Relaxed structures: I-42d CuGaS2(110) on F-43m TiNiSn(110)

2 cells of CuGaS2(110) on 3 of TiNiSn(110), with [1-10] along [1-1-2]; the film is strained by −2.4% and −3.8% in the plane and +2.5% along its normal. The learned potential PET-MAD placed the film on the substrate, for up to three pairs of terminations. DFT then relaxed up to 6 Å on each side of the interface, with the rest of the substrate held and the rest of the film rigid, and the same atoms of each slab alone.

The interface (24 Cu, 24 Ga, 33 Ni, 48 S, 33 Sn and 33 Ti atoms), relaxed in r2SCAN+rVV10:
195
Lattice="4.1671 5.8931 0 -8.3341 5.8931 0 0 0 60.48" pbc="T T F"
Sn 0.001 2.871 7.895
Sn -4.166 8.764 7.895
Sn 0.001 8.764 7.895
Ni -2.083 4.353 8.17
Ni 2.085 4.353 8.17
Ti -4.166 5.792 8.183
Ti 0.001 5.792 8.183
Ni -2.083 10.246 8.17
Ti -4.166 11.685 8.183
Ni 0 1.463 10.118
Ti -2.081 2.945 10.087
Ni -4.167 7.356 10.118
Ni 0 7.356 10.118
Ti -6.248 8.838 10.087
Ti -2.081 8.838 10.087
Sn -6.25 5.905 10.158
Sn -2.083 5.905 10.158
Sn 2.084 5.905 10.158
Ti 0.001 0.003 12.216
Sn -4.167 2.948 12.194
Sn 0 2.948 12.194
Ni -2.083 4.418 12.213
Ni 2.084 4.418 12.213
Ti -4.166 5.896 12.216
Ti 0.001 5.896 12.216
Sn -4.167 8.841 12.194
Ni -2.083 10.311 12.213
Ni 0 1.473 14.279
Ti -2.083 2.947 14.279
Ti 2.084 2.947 14.279
Sn -6.251 5.893 14.279
Sn -2.083 5.893 14.279
Sn 2.083 5.893 14.279
Ni -4.167 7.366 14.279
Ni 0 7.366 14.279
Ti -2.083 8.84 14.279
Ti 0 0 16.362
Sn -4.167 2.947 16.362
Sn 0 2.947 16.362
Ni -6.251 4.42 16.362
Ni -2.084 4.42 16.362
Ni 2.083 4.42 16.362
Ti -4.167 5.893 16.362
Ti 0 5.893 16.362
Sn -4.167 8.84 16.362
Ni 0 1.473 18.446
Ti -2.083 2.947 18.446
Ti 2.084 2.947 18.446
Sn -6.251 5.893 18.446
Sn -2.083 5.893 18.446
Sn 2.083 5.893 18.446
Ni -4.167 7.366 18.446
Ni 0 7.366 18.446
Ti -2.083 8.84 18.446
Ti 0 0 20.529
Sn -4.167 2.947 20.529
Sn 0 2.947 20.529
Ni -6.251 4.42 20.529
Ni -2.084 4.42 20.529
Ni 2.083 4.42 20.529
Ti -4.167 5.893 20.529
Ti 0 5.893 20.529
Sn -4.167 8.84 20.529
Ni 0 1.473 22.613
Ti -2.083 2.947 22.613
Ti 2.084 2.947 22.613
Sn -6.251 5.893 22.613
Sn -2.083 5.893 22.613
Sn 2.083 5.893 22.613
Ni -4.167 7.366 22.613
Ni 0 7.366 22.613
Ti -2.083 8.84 22.613
Sn -0.003 2.94 24.702
Ni -2.094 4.41 24.711
Ni 2.081 4.417 24.675
Ti -4.165 5.885 24.696
Ti -0.031 5.883 24.7
Ti 4.162 5.889 24.687
Sn -4.163 8.835 24.673
Sn -0.024 8.832 24.706
Ni -2.094 10.309 24.677
Sn -6.246 5.929 26.727
Sn 2.062 5.915 26.732
Ti -6.188 8.857 26.732
Ni -0.006 1.46 26.791
Ti -2.117 2.907 26.76
Sn -2.132 5.865 26.843
Ni -0.046 7.346 26.8
Ni -4.175 7.368 26.765
Ti -2.156 8.83 26.785
Sn 0.079 3.098 28.666
Ni -2.192 10.368 28.711
Ni -2.098 4.312 28.846
Ni 2.107 4.558 28.791
Sn -0.082 8.873 28.818
Sn -4.3 8.792 28.9
Ti -4.146 11.738 28.885
Ti 0.039 5.91 28.968
Ti -4.309 5.845 29.053
Cu -2.32 1.988 30.417
S -0.017 1.653 30.729
S 1.571 5.562 30.703
Ga -6.427 4.584 30.988
Ga -1.917 4.98 30.97
Cu -4.189 7.639 31.134
S -1.935 8.135 31.25
S -4.297 5.465 31.485
Cu 2.652 4.782 32.56
Ga 0.912 1.477 32.891
S -5.409 8.399 32.909
S -3.395 11.028 32.948
S -3.091 2.323 32.967
S -0.994 5.214 33.079
Ga -1.054 7.468 33.161
Cu -3.157 4.554 33.258
S -0.034 2.277 34.834
Ga -4.365 7.62 34.846
Ga -2.188 1.639 34.921
Cu -6.497 4.605 34.856
S 2.007 5.282 34.865
S -4.37 5.342 34.963
S -2.197 8.258 34.953
Cu -0.07 4.483 35.065
Cu 0.864 1.671 36.826
S -3.24 2.354 36.825
Ga -3.283 4.606 36.827
Ga 2.967 4.606 36.827
S -7.396 5.314 36.828
S -1.146 5.314 36.828
Cu -1.22 7.564 36.826
S -5.324 8.247 36.825
Cu -2.261 1.675 38.747
Ga -6.407 4.606 38.75
Ga -0.157 4.606 38.75
S -4.27 5.316 38.749
S 1.98 5.316 38.749
Cu -4.344 7.568 38.747
S -0.114 2.354 38.75
S -2.197 8.247 38.75
Ga 0.884 1.66 40.672
S -3.229 2.367 40.673
Cu -3.303 4.618 40.671
Cu 2.947 4.618 40.671
S -7.407 5.3 40.67
S -1.157 5.3 40.67
Ga -1.2 7.553 40.672
S -5.313 8.26 40.673
Ga -2.24 1.659 42.595
S -0.103 2.369 42.594
Cu -6.428 4.622 42.592
Cu -0.177 4.622 42.592
S -4.281 5.3 42.595
S 1.97 5.3 42.595
Ga -4.324 7.553 42.595
S -2.187 8.262 42.594
Cu 0.864 1.671 44.516
S -3.24 2.354 44.515
Ga -3.283 4.606 44.517
Ga 2.967 4.606 44.517
S -7.396 5.314 44.518
S -1.146 5.314 44.518
Cu -1.22 7.564 44.516
S -5.324 8.247 44.515
Cu -2.261 1.675 46.437
S -0.114 2.354 46.44
Ga -6.407 4.606 46.44
Ga -0.157 4.606 46.44
S -4.27 5.316 46.439
S 1.98 5.316 46.439
Cu -4.344 7.568 46.437
S -2.197 8.247 46.44
Ga 0.899 1.675 48.348
Cu -3.283 4.598 48.338
Cu 2.968 4.598 48.338
Ga -1.185 7.568 48.348
S -3.206 2.346 48.361
S -7.389 5.309 48.393
S -1.138 5.309 48.393
S -5.29 8.239 48.361
S -0.122 2.432 50.226
S -2.206 8.325 50.226
Ga -2.217 1.579 50.285
S -4.327 5.225 50.259
S 1.923 5.225 50.259
Ga -4.301 7.472 50.285
Cu -6.608 4.72 50.511
Cu -0.358 4.719 50.511
Cu -7.156 7.28 51.642
Cu -0.905 7.28 51.642
Ga -2.794 4.436 51.699
Ga -4.878 10.329 51.699
S -3.119 2.298 52.229
S -5.203 8.192 52.229
S -7.309 5.325 52.598
S -1.059 5.325 52.598

The strained slab of I-42d CuGaS2(110) alone (24 Cu, 24 Ga and 48 S atoms), relaxed in r2SCAN+rVV10:
96
Lattice="4.1671 5.8931 0 -8.3341 5.8931 0 0 0 35.84" pbc="T T F"
S -4.244 5.312 6.947
S 2.007 5.312 6.947
S -0.064 2.281 7.311
S -2.148 8.174 7.311
Ga -5.991 4.424 7.836
Ga 0.26 4.424 7.836
Cu -4.102 7.265 7.894
Cu 2.149 7.264 7.895
Cu -3.525 4.699 9.021
Cu 2.726 4.699 9.021
Ga 0.842 1.566 9.258
S -3.307 2.416 9.325
S -1.267 5.206 9.292
Ga -1.241 7.459 9.258
S -5.391 8.309 9.325
S -3.351 11.099 9.292
Ga -2.282 1.655 11.206
S -0.136 2.33 11.189
Cu -6.464 4.581 11.209
Cu -0.213 4.581 11.209
S -4.32 5.289 11.157
S 1.931 5.288 11.157
Ga -4.366 7.549 11.206
S -2.22 8.223 11.189
Cu 0.808 1.652 13.113
S -3.296 2.335 13.112
Ga -3.339 4.587 13.114
Ga 2.912 4.587 13.114
S -7.452 5.295 13.115
S -1.201 5.295 13.115
Cu -1.275 7.546 13.113
S -5.379 8.228 13.112
Cu -2.316 1.656 15.034
S -0.169 2.335 15.037
Ga -6.463 4.587 15.037
Ga -0.212 4.587 15.037
S -4.326 5.297 15.036
S 1.925 5.297 15.036
Cu -4.4 7.549 15.034
S -2.253 8.228 15.037
Ga 0.829 1.641 16.959
S -3.285 2.348 16.96
Cu -3.359 4.599 16.958
Cu 2.892 4.599 16.958
S -7.463 5.282 16.957
S -1.212 5.282 16.957
Ga -1.255 7.534 16.959
S -5.368 8.241 16.96
Ga -2.296 1.641 18.882
S -0.159 2.35 18.881
Cu -6.483 4.603 18.879
Cu -0.233 4.603 18.879
S -4.336 5.281 18.882
S 1.914 5.281 18.882
Ga -4.379 7.534 18.882
S -2.242 8.243 18.881
Cu 0.808 1.652 20.803
S -3.296 2.335 20.802
Ga -3.339 4.587 20.804
Ga 2.912 4.587 20.804
S -7.452 5.295 20.805
S -1.201 5.295 20.805
Cu -1.275 7.546 20.803
S -5.379 8.228 20.802
Cu -2.316 1.656 22.724
S -0.169 2.335 22.727
Ga -6.463 4.587 22.727
Ga -0.212 4.587 22.727
S -4.326 5.297 22.726
S 1.925 5.297 22.726
Cu -4.4 7.549 22.724
S -2.253 8.228 22.727
Ga 0.843 1.657 24.635
S -3.262 2.327 24.648
Cu -3.338 4.58 24.625
Cu 2.913 4.579 24.625
Ga -1.241 7.55 24.635
S -5.345 8.22 24.648
S -7.444 5.29 24.68
S -1.194 5.29 24.68
S -0.177 2.413 26.513
S -4.383 5.207 26.546
S 1.868 5.207 26.546
S -2.261 8.306 26.513
Ga -4.356 7.453 26.572
Ga 1.894 7.453 26.572
Cu -0.413 4.701 26.798
Cu -2.497 10.594 26.798
Cu -7.211 7.261 27.929
Cu -0.961 7.261 27.929
Ga -2.85 4.417 27.986
Ga -4.933 10.31 27.986
S -3.175 2.28 28.516
S -5.258 8.173 28.516
S -7.365 5.306 28.885
S -1.114 5.306 28.885
